Relaxed structures: R-3c InF3(01-12) on P63/mmc MoS2(0001)

3 cells of InF3(01-12) on 10 of MoS2(0001), with [01-1-1] along [1-100]; the film is strained by +4.1% and −4.3% in the plane and +0.7% along its normal. The learned potential PET-MAD placed the film on the substrate, for up to three pairs of terminations. DFT then relaxed up to 6 Å on each side of the interface, with the rest of the substrate held and the rest of the film rigid, and the same atoms of each slab alone.

The interface (90 F, 30 In, 40 Mo and 80 S atoms), relaxed in r2SCAN+rVV10:
240
Lattice="0 5.4989 0 -15.8738 0 0 0 0 56" pbc="T T F"
S -14.288 0.918 7.076
S -11.113 0.918 7.076
S -7.938 0.918 7.076
S -4.763 0.918 7.076
S -1.589 0.918 7.076
S -12.7 3.667 7.076
S -9.525 3.667 7.076
S -6.351 3.667 7.076
S -3.176 3.667 7.076
S -0.001 3.667 7.076
Mo -12.701 1.833 8.632
Mo -9.527 1.833 8.632
Mo -6.352 1.833 8.632
Mo -3.177 1.833 8.632
Mo -0.002 1.833 8.632
Mo -14.289 4.583 8.632
Mo -11.114 4.583 8.632
Mo -7.939 4.583 8.632
Mo -4.764 4.583 8.632
Mo -1.59 4.583 8.632
S -14.289 0.918 10.187
S -11.114 0.918 10.187
S -7.939 0.918 10.187
S -4.764 0.918 10.187
S -1.589 0.918 10.187
S -12.701 3.668 10.187
S -9.526 3.668 10.187
S -6.352 3.668 10.187
S -3.177 3.668 10.187
S -0.002 3.668 10.187
S -12.699 1.833 13.237
S -9.524 1.833 13.237
S -6.349 1.833 13.237
S -3.175 1.833 13.237
S 0 1.833 13.237
S -14.287 4.582 13.237
S -11.112 4.582 13.237
S -7.937 4.582 13.237
S -4.762 4.582 13.237
S -1.587 4.582 13.237
Mo -14.287 0.916 14.793
Mo -11.112 0.916 14.793
Mo -7.937 0.916 14.793
Mo -4.762 0.916 14.793
Mo -1.587 0.916 14.793
Mo -12.699 3.666 14.793
Mo -9.524 3.666 14.793
Mo -6.349 3.666 14.793
Mo -3.175 3.666 14.793
Mo 0 3.666 14.793
S -12.699 1.833 16.348
S -9.524 1.833 16.348
S -6.349 1.833 16.348
S -3.175 1.833 16.348
S 0 1.833 16.348
S -14.287 4.582 16.348
S -11.112 4.582 16.348
S -7.937 4.582 16.348
S -4.762 4.582 16.348
S -1.587 4.582 16.348
S -14.287 0.916 19.438
S -11.112 0.916 19.438
S -7.937 0.916 19.438
S -4.762 0.916 19.438
S -1.587 0.916 19.438
S -12.699 3.666 19.438
S -9.524 3.666 19.438
S -6.349 3.666 19.438
S -3.175 3.666 19.438
S 0 3.666 19.438
Mo -12.699 1.833 20.994
Mo -9.524 1.833 20.994
Mo -6.349 1.833 20.994
Mo -3.175 1.833 20.994
Mo 0 1.833 20.994
Mo -14.287 4.582 20.994
Mo -11.112 4.582 20.994
Mo -7.937 4.582 20.994
Mo -4.762 4.582 20.994
Mo -1.587 4.582 20.994
S -14.287 0.916 22.55
S -11.112 0.916 22.55
S -7.937 0.916 22.55
S -4.762 0.916 22.55
S -1.587 0.916 22.55
S -12.699 3.666 22.55
S -9.524 3.666 22.55
S -6.349 3.666 22.55
S -3.175 3.666 22.55
S 0 3.666 22.55
S -15.867 1.84 25.63
S -12.686 1.837 25.608
S -9.499 1.846 25.63
S -6.337 1.848 25.642
S -3.162 1.842 25.636
S -14.279 4.574 25.622
S -11.094 4.587 25.616
S -7.921 4.603 25.64
S -4.745 4.595 25.636
S -1.572 4.587 25.641
Mo -14.27 0.911 27.165
Mo -11.099 0.926 27.164
Mo -7.924 0.933 27.203
Mo -4.747 0.929 27.193
Mo -1.573 0.923 27.191
Mo -15.857 3.666 27.197
Mo -12.682 3.667 27.172
Mo -9.513 3.678 27.185
Mo -6.333 3.685 27.192
Mo -3.16 3.674 27.194
S -15.838 1.819 28.734
S -12.693 1.824 28.712
S -9.53 1.847 28.742
S -3.159 1.837 28.744
S -6.331 1.864 28.744
S -14.256 4.585 28.735
S -11.102 4.605 28.721
S -7.933 4.59 28.746
S -4.742 4.593 28.744
S -1.573 4.596 28.748
F -6.388 0.172 31.101
F -1.353 2.756 31.118
F -11.867 3.132 31.123
F -4.115 2.952 31.613
F -3.6 0.182 31.749
F -14.274 0.482 31.749
F -14.664 3.221 31.745
F -9.279 3.533 31.683
F -8.956 0.778 31.847
F -11.575 0.255 32.329
In -5.202 1.37 32.38
In -0.011 1.684 32.385
In -10.537 2.042 32.385
F -6.718 2.822 32.417
In -2.518 4.005 32.399
In -13.083 4.351 32.383
In -7.721 4.67 32.39
F -0.936 5.344 32.434
F -1.554 2.562 33.544
F -12.024 2.953 33.549
F -6.18 5.48 33.563
F -4.43 1.99 34.223
F -14.965 1.85 34.252
F -9.659 1.871 34.268
F -8.586 4.56 34.281
F -13.854 4.746 34.273
F -3.208 4.673 34.255
F -12.139 1.169 35.614
F -6.926 1.237 35.712
F -1.562 1.153 35.681
F -6.05 3.918 35.662
F -0.702 3.968 35.669
F -11.264 4.006 35.761
In -15.706 2.162 36.186
In -10.417 2.168 36.192
In -5.133 2.152 36.196
In -13.068 4.913 36.2
In -7.787 4.913 36.189
In -2.483 4.893 36.202
F -14.785 0.413 36.788
F -9.494 0.413 36.788
F -4.203 0.413 36.788
F -13.992 3.163 36.787
F -8.701 3.163 36.787
F -3.41 3.163 36.787
F -11.191 2.461 38.095
F -5.899 2.461 38.095
F -0.608 2.461 38.095
F -12.298 5.213 38.096
F -7.007 5.213 38.096
F -1.716 5.213 38.096
F -13.985 1.771 39.411
F -8.693 1.771 39.411
F -3.402 1.771 39.411
F -14.792 4.521 39.407
F -9.501 4.521 39.407
F -4.21 4.521 39.407
In -13.066 0.012 40.003
In -7.774 0.012 40.003
In -2.483 0.012 40.003
In -15.711 2.764 39.999
In -10.42 2.764 39.999
In -5.129 2.764 39.999
F -11.347 1.011 40.598
F -6.055 1.011 40.598
F -0.764 1.011 40.598
F -12.14 3.76 40.599
F -6.848 3.76 40.599
F -1.557 3.76 40.599
F -13.836 0.31 41.906
F -8.545 0.31 41.906
F -3.254 0.31 41.906
F -14.944 3.061 41.907
F -9.653 3.061 41.907
F -4.361 3.061 41.907
F -12.147 2.37 43.218
F -6.855 2.37 43.218
F -1.564 2.37 43.218
F -11.339 5.119 43.222
F -6.048 5.119 43.222
F -0.756 5.119 43.222
In -13.066 0.613 43.81
In -7.774 0.613 43.81
In -2.483 0.613 43.81
In -15.711 3.36 43.814
In -10.42 3.36 43.814
In -5.129 3.36 43.814
F -13.917 4.283 44.285
F -8.626 4.283 44.285
F -3.334 4.283 44.285
F -14.774 1.622 44.412
F -9.483 1.622 44.412
F -4.192 1.622 44.412
F -11.221 3.571 45.734
F -5.93 3.571 45.734
F -0.639 3.571 45.734
F -12.335 0.865 45.765
F -7.044 0.865 45.765
F -1.753 0.865 45.765
F -14.752 5.46 46.475
F -9.461 5.46 46.475
F -4.169 5.46 46.475
In -13.271 0.934 47.626
In -7.98 0.934 47.626
In -2.688 0.934 47.626
In -15.775 4.017 47.627
In -10.484 4.017 47.627
In -5.192 4.017 47.627
F -14.171 2.764 47.667
F -8.88 2.764 47.667
F -3.589 2.764 47.667
F -11.606 2.232 48.147
F -6.314 2.232 48.147
F -1.023 2.232 48.147
F -12.099 4.95 48.424
F -6.808 4.95 48.424
F -1.516 4.95 48.424
F -14.64 5.362 48.909
F -9.349 5.362 48.909
F -4.058 5.362 48.909

The strained slab of R-3c InF3(01-12) alone (90 F and 30 In atoms), relaxed in r2SCAN+rVV10:
120
Lattice="0 5.4989 0 -15.8738 0 0 0 0 32" pbc="T T F"
F -11.705 0.259 7.083
F -6.575 2.789 7.108
F -1.261 3.174 7.102
F -9.34 2.919 7.585
F -3.683 0.494 7.75
F -14.532 3.57 7.689
F -8.908 0.153 7.763
F -4.045 3.238 7.782
F -14.25 0.821 7.856
F -0.98 0.302 8.359
In -10.476 1.395 8.381
In -5.279 1.706 8.408
In -15.814 2.096 8.394
F -11.96 2.889 8.417
In -7.783 4.005 8.403
In -2.472 4.383 8.392
In -12.994 4.726 8.405
F -6.224 5.373 8.429
F -6.838 2.559 9.55
F -11.449 0.013 9.568
F -1.421 2.99 9.558
F -9.714 2.009 10.232
F -4.369 1.849 10.277
F -14.944 1.897 10.282
F -13.859 4.588 10.293
F -8.47 4.667 10.265
F -3.253 4.761 10.285
F -1.546 1.171 11.627
F -12.205 1.235 11.729
F -6.844 1.153 11.697
F -11.335 3.917 11.674
F -5.984 3.966 11.687
F -0.672 4.007 11.783
In -15.7 2.167 12.211
In -10.414 2.152 12.211
In -5.115 2.161 12.208
In -13.068 4.913 12.211
In -7.764 4.893 12.219
In -2.476 4.913 12.217
F -14.776 0.412 12.806
F -9.485 0.412 12.806
F -4.194 0.412 12.806
F -13.983 3.162 12.805
F -8.692 3.162 12.805
F -3.401 3.162 12.805
F -11.182 2.46 14.114
F -5.89 2.46 14.114
F -0.599 2.46 14.114
F -12.289 5.212 14.114
F -6.998 5.212 14.114
F -1.707 5.212 14.114
F -13.976 1.77 15.43
F -8.684 1.77 15.43
F -3.393 1.77 15.43
F -14.783 4.52 15.426
F -9.492 4.52 15.426
F -4.201 4.52 15.426
In -13.057 0.011 16.021
In -7.765 0.011 16.021
In -2.474 0.011 16.021
In -15.702 2.763 16.017
In -10.411 2.763 16.017
In -5.12 2.763 16.017
F -11.338 1.01 16.616
F -6.046 1.01 16.616
F -0.755 1.01 16.616
F -12.131 3.76 16.617
F -6.84 3.76 16.617
F -1.548 3.76 16.617
F -13.827 0.309 17.924
F -8.536 0.309 17.924
F -3.245 0.309 17.924
F -14.935 3.06 17.925
F -9.644 3.06 17.925
F -4.352 3.06 17.925
F -12.138 2.369 19.237
F -6.846 2.369 19.237
F -1.555 2.369 19.237
F -11.33 5.118 19.241
F -6.039 5.118 19.241
F -0.748 5.118 19.241
In -13.057 0.612 19.828
In -7.765 0.612 19.828
In -2.474 0.612 19.828
In -15.702 3.359 19.832
In -10.411 3.359 19.832
In -5.12 3.359 19.832
F -13.908 4.282 20.303
F -8.617 4.282 20.303
F -3.325 4.282 20.303
F -14.765 1.621 20.43
F -9.474 1.621 20.43
F -4.183 1.621 20.43
F -12.326 0.864 21.783
F -7.035 0.864 21.783
F -1.744 0.864 21.783
F -11.212 3.57 21.752
F -5.921 3.57 21.752
F -0.63 3.57 21.752
F -14.743 5.459 22.494
F -9.452 5.459 22.494
F -4.16 5.459 22.494
In -13.262 0.934 23.645
In -7.971 0.934 23.645
In -2.679 0.934 23.645
In -15.766 4.016 23.645
In -10.475 4.016 23.645
In -5.183 4.016 23.645
F -14.162 2.763 23.686
F -8.871 2.763 23.686
F -3.58 2.763 23.686
F -11.597 2.231 24.165
F -6.305 2.231 24.165
F -1.014 2.231 24.165
F -12.09 4.949 24.442
F -6.799 4.949 24.442
F -1.507 4.949 24.442
F -14.631 5.361 24.928
F -9.34 5.361 24.928
F -4.049 5.361 24.928
